Relaxed structures: Fm-3m NaBr(110) on C2/c Ba2ZnO3(010)

3 cells of NaBr(110) on 1 of Ba2ZnO3(010), with [001] along [100]; the film is strained by +2.6% and −3.7% in the plane and +0.4% along its normal. The learned potential PET-MAD placed the film on the substrate, for up to three pairs of terminations. DFT then relaxed up to 6 Å on each side of the interface, with the rest of the substrate held and the rest of the film rigid, and the same atoms of each slab alone.

The interface (32 Ba, 27 Br, 27 Na, 48 O and 16 Zn atoms), relaxed in r2SCAN+rVV10:
150
Lattice="5.8028 0 0 0.759 12.5339 0 0 0 56" pbc="T T F"
Ba 4.804 8.129 7.598
Ba 2.134 10.672 7.596
O 1.474 7.99 7.916
O 5.465 10.808 7.916
Ba 4.388 0.98 8.555
Ba 1.785 5.284 8.556
O 1.618 0.32 8.761
O 4.557 5.946 8.76
O 5.987 3.131 8.996
O 3.471 9.397 9.722
Zn 1.495 1.993 9.809
O 3.088 3.132 9.84
Zn 4.681 4.274 9.808
Zn 1.825 8.302 9.82
Zn 5.116 10.499 9.821
O 1.907 6.648 10.867
O 0.571 9.403 10.933
O 5.025 12.152 10.869
Ba 4.738 7.176 11.06
Ba 2.203 11.625 11.06
O 1.235 1.633 11.788
O 4.941 4.633 11.787
Ba 4.396 1.945 12.114
Ba 1.786 4.323 12.115
Ba 1.842 8.181 13.179
Ba 5.099 10.62 13.179
O 4.442 7.933 13.566
O 2.5 10.868 13.566
Ba 1.459 0.943 14.328
Ba 4.723 5.324 14.328
O 4.507 0.431 14.386
O 3.091 3.134 14.428
O 1.676 5.836 14.386
Zn 4.353 2.047 15.527
O 0.19 3.134 15.538
Zn 1.829 4.22 15.527
Zn 4.733 8.314 15.482
O 0.569 9.4 15.472
Zn 2.209 10.487 15.482
O 4.886 6.698 16.623
O 3.471 9.4 16.581
O 2.055 12.103 16.623
Ba 1.839 7.21 16.681
Ba 5.103 11.591 16.681
O 4.062 1.666 17.443
O 2.12 4.601 17.443
Ba 1.462 1.914 17.83
Ba 4.72 4.353 17.83
Ba 4.743 8.181 18.843
Ba 2.198 10.62 18.843
O 1.54 7.933 19.23
O 5.401 10.868 19.23
Ba 4.361 0.943 19.992
Ba 1.822 5.324 19.992
O 1.605 0.431 20.05
O 0.19 3.134 20.092
O 4.577 5.836 20.05
Zn 1.831 8.314 21.146
O 3.471 9.4 21.136
Zn 5.11 10.487 21.146
Zn 1.452 2.047 21.192
O 3.091 3.134 21.202
Zn 4.731 4.22 21.192
O 0.569 9.4 22.245
O 1.985 6.698 22.287
Ba 4.74 7.21 22.346
Ba 2.201 11.591 22.346
O 4.957 12.103 22.287
O 1.161 1.666 23.107
O 5.022 4.601 23.107
Ba 4.364 1.914 23.494
Ba 1.818 4.353 23.494
Ba 1.85 8.183 24.541
Ba 5.093 10.576 24.525
O 4.443 7.947 24.924
O 2.494 10.883 24.895
Ba 1.464 0.894 25.625
Ba 4.697 5.358 25.645
O 3.076 3.078 25.744
O 1.702 5.865 25.738
O 4.526 0.414 25.806
Zn 1.841 4.229 26.803
O 6.353 9.433 26.781
Zn 2.23 10.471 26.811
Zn 4.346 2.062 26.902
Zn 4.727 8.305 26.916
O 5.976 3.163 26.961
O 4.934 6.61 27.876
O 3.429 9.387 27.911
Ba 5.205 11.584 28.035
O 2.136 12.097 27.973
Ba 1.761 7.139 28.118
O 2.267 4.562 28.666
O 4.07 1.685 28.841
Ba 1.496 1.96 28.972
Ba 4.722 4.485 29.184
Na 2.527 10.515 29.662
Na 4.104 1.225 31.082
Br 6.147 11.203 31.288
Br 0.449 6.958 31.395
Br 0.415 2.826 31.84
Na 3.333 6.97 31.932
Na 6.241 9.149 33.518
Br 3.348 9.137 33.588
Br 3.064 0.662 33.671
Na 0.414 4.911 33.744
Br 3.314 4.865 33.678
Na 0.199 0.639 33.777
Na 3.139 2.754 35.709
Br 0.431 7.021 35.707
Na 3.33 6.985 35.74
Na 3.608 11.136 35.732
Br 0.238 2.781 35.802
Br 0.702 11.102 35.755
Na 0.074 0.693 37.842
Br 2.975 0.693 37.842
Na 0.327 4.871 37.842
Br 3.228 4.871 37.842
Na 0.58 9.049 37.842
Br 3.481 9.049 37.842
Br 0.201 2.782 39.931
Na 3.102 2.782 39.931
Br 0.454 6.96 39.931
Na 3.355 6.96 39.931
Br 0.707 11.138 39.931
Na 3.608 11.138 39.931
Na 0.074 0.693 42.021
Br 2.975 0.693 42.021
Na 0.327 4.871 42.021
Br 3.228 4.871 42.021
Na 0.58 9.049 42.021
Br 3.481 9.049 42.021
Br 0.2 2.781 44.129
Na 3.1 2.785 44.078
Br 0.453 6.959 44.129
Na 3.353 6.963 44.078
Br 0.706 11.137 44.129
Na 3.606 11.141 44.078
Br 2.977 0.695 46.162
Br 3.23 4.873 46.162
Br 3.483 9.051 46.162
Na 0.077 0.696 46.295
Na 0.33 4.874 46.295
Na 0.583 9.052 46.295
Na 3.101 2.784 48.097
Na 3.354 6.962 48.097
Na 3.607 11.14 48.097
Br 0.202 2.781 48.341
Br 0.455 6.959 48.341
Br 0.708 11.137 48.341

The strained slab of Fm-3m NaBr(110) alone (27 Br and 27 Na atoms), relaxed in r2SCAN+rVV10:
54
Lattice="5.8028 0 0 0.759 12.5339 0 0 0 30.24" pbc="T T F"
Br 0.172 2.715 6.715
Br 0.419 6.893 6.712
Br 6.47 11.072 6.712
Na 3.316 6.892 6.947
Na 3.563 11.071 6.947
Na 3.071 2.714 6.95
Na 0.04 0.628 8.745
Na 0.293 4.806 8.749
Na 6.346 8.986 8.742
Br 2.941 0.624 8.889
Br 3.195 4.804 8.889
Br 3.444 8.983 8.887
Br 0.166 2.711 10.926
Br 0.419 6.89 10.924
Br 0.673 11.067 10.925
Na 3.067 2.714 10.974
Na 3.32 6.893 10.972
Na 3.575 11.069 10.974
Na 0.04 0.623 13.029
Br 2.942 0.623 13.029
Na 0.293 4.801 13.029
Br 3.195 4.801 13.029
Na 0.546 8.979 13.029
Br 3.448 8.979 13.029
Br 0.167 2.712 15.119
Na 3.068 2.712 15.119
Br 0.42 6.89 15.119
Na 3.321 6.89 15.119
Br 0.673 11.068 15.119
Na 3.574 11.068 15.119
Na 0.04 0.623 17.209
Br 2.942 0.623 17.209
Na 0.293 4.801 17.209
Br 3.195 4.801 17.209
Na 0.546 8.979 17.209
Br 3.448 8.979 17.209
Br 0.167 2.71 19.317
Na 3.067 2.715 19.266
Br 0.42 6.888 19.317
Na 3.319 6.893 19.266
Br 0.673 11.066 19.317
Na 3.573 11.071 19.266
Br 2.943 0.625 21.349
Br 3.196 4.803 21.349
Br 3.449 8.981 21.349
Na 0.043 0.626 21.483
Na 0.296 4.804 21.483
Na 0.549 8.982 21.483
Na 3.067 2.714 23.285
Na 3.32 6.892 23.285
Na 3.573 11.07 23.285
Br 0.168 2.711 23.528
Br 0.421 6.889 23.528
Br 0.674 11.067 23.528
